Relaxed surfaces of YPtGe (Pnma)

Miller indices refer to the conventional cell with roughly a = 6.9 Å, b = 4.3 Å, c = 7.5 Å. A slab's termination, or an adsorbate's site, needn't be the most stable one. Unless it was free, the lattice is the bulk crystal's, which may come from another functional.

A (201) slab (16 Ge, 16 Pt and 16 Y atoms), relaxed in r2SCAN:
48
Lattice="4.3529 0 0 0 16.7243 0 0 0 28.0181" pbc="T T F"
Ge 1.088 15.542 8.038
Pt 3.265 16.654 8.105
Y 1.088 1.976 8.428
Y 1.088 9.988 8.618
Ge 3.265 11.836 8.818
Pt 1.088 13.142 8.863
Ge 1.088 4.934 9.346
Pt 3.265 3.709 9.739
Y 3.265 6.819 9.931
Y 3.265 14.678 10.134
Ge 3.265 1.207 10.29
Pt 3.265 9.761 10.628
Pt 1.088 0.093 10.934
Ge 1.088 8.639 11.401
Y 1.088 11.877 11.39
Y 1.088 2.902 11.806
Pt 1.088 6.103 11.886
Ge 3.265 4.886 12.358
Ge 1.088 14.816 12.512
Pt 3.265 13.58 12.949
Y 3.265 0.078 13.153
Ge 3.265 10.995 13.22
Y 3.265 7.851 13.328
Pt 1.088 9.876 13.967
Pt 3.265 2.933 14.052
Y 1.088 4.958 14.69
Ge 1.088 1.814 14.798
Y 1.088 12.731 14.865
Pt 1.088 15.954 15.069
Ge 3.265 14.717 15.506
Ge 1.088 7.923 15.66
Pt 3.265 6.706 16.132
Y 3.265 9.907 16.212
Y 3.265 0.932 16.629
Ge 3.265 4.17 16.617
Pt 3.265 12.716 17.084
Pt 1.088 3.048 17.39
Ge 1.088 11.602 17.728
Y 1.088 14.855 17.884
Y 1.088 5.99 18.087
Pt 1.088 9.1 18.279
Ge 3.265 7.876 18.672
Ge 1.088 0.973 19.2
Pt 3.265 16.391 19.155
Y 3.265 2.822 19.4
Y 3.265 10.833 19.59
Pt 1.088 12.879 19.913
Ge 3.265 13.992 19.98

A (100) slab (8 Ge, 8 Pt and 8 Y atoms), relaxed in r2SCAN:
24
Lattice="4.3529 0 0 0 7.5849 0 0 0 29.4233" pbc="T T F"
Y 1.088 1.608 7.966
Ge 3.265 3.236 8.812
Pt 1.088 4.361 9.338
Pt 3.265 0.646 9.797
Ge 1.088 6.876 9.787
Y 3.265 5.372 11.107
Y 1.088 2.278 11.208
Ge 3.265 0.654 12.511
Pt 1.088 6.97 12.669
Pt 3.265 3.158 13.27
Ge 1.088 4.484 13.371
Y 1.088 1.57 14.695
Y 3.265 6.015 14.729
Ge 3.265 3.101 16.052
Pt 1.088 4.426 16.154
Pt 3.265 0.615 16.754
Ge 1.088 6.931 16.912
Y 3.265 5.307 18.216
Y 1.088 2.213 18.316
Ge 3.265 0.709 19.636
Pt 1.088 6.939 19.627
Pt 3.265 3.224 20.086
Ge 1.088 4.348 20.611
Y 3.265 5.977 21.458

A (210) slab (16 Ge, 16 Pt and 16 Y atoms), relaxed in r2SCAN:
48
Lattice="7.5849 0 0 0 11.197 0 0 0 25.5412" pbc="T T F"
Ge 6.921 2.494 7.791
Ge 4.456 8.093 7.791
Y 5.402 5.256 8.054
Y 5.976 10.854 8.054
Pt 4.54 2.313 8.538
Pt 6.838 7.911 8.538
Pt 0.528 4.264 9.143
Pt 3.265 9.862 9.143
Y 1.657 1.385 9.291
Y 2.135 6.983 9.291
Ge 3.014 4.012 9.543
Ge 0.778 9.61 9.543
Ge 4.419 0.531 10.375
Ge 6.958 6.129 10.375
Y 6.049 3.089 10.776
Y 5.329 8.688 10.776
Pt 6.957 0.067 10.916
Pt 4.421 5.666 10.916
Pt 3.148 2.122 11.888
Pt 0.644 7.72 11.888
Y 1.585 4.742 12.136
Y 2.207 10.341 12.136
Ge 0.656 1.656 12.429
Ge 3.137 7.255 12.429
Ge 4.448 3.942 13.113
Ge 6.929 9.541 13.113
Y 5.378 0.856 13.405
Y 6 6.455 13.405
Pt 6.94 3.476 13.653
Pt 4.437 9.075 13.653
Pt 3.164 5.531 14.625
Pt 0.628 11.13 14.625
Y 2.256 2.509 14.765
Y 1.536 8.108 14.765
Ge 0.627 5.068 15.167
Ge 3.166 10.666 15.167
Ge 6.806 1.587 15.998
Ge 4.571 7.185 15.998
Y 5.45 4.214 16.25
Y 5.928 9.812 16.25
Pt 4.32 1.335 16.399
Pt 7.057 6.933 16.399
Pt 0.747 3.286 17.003
Pt 3.045 8.884 17.003
Y 1.609 0.343 17.487
Y 2.183 5.941 17.487
Ge 3.129 3.104 17.751
Ge 0.663 8.703 17.751
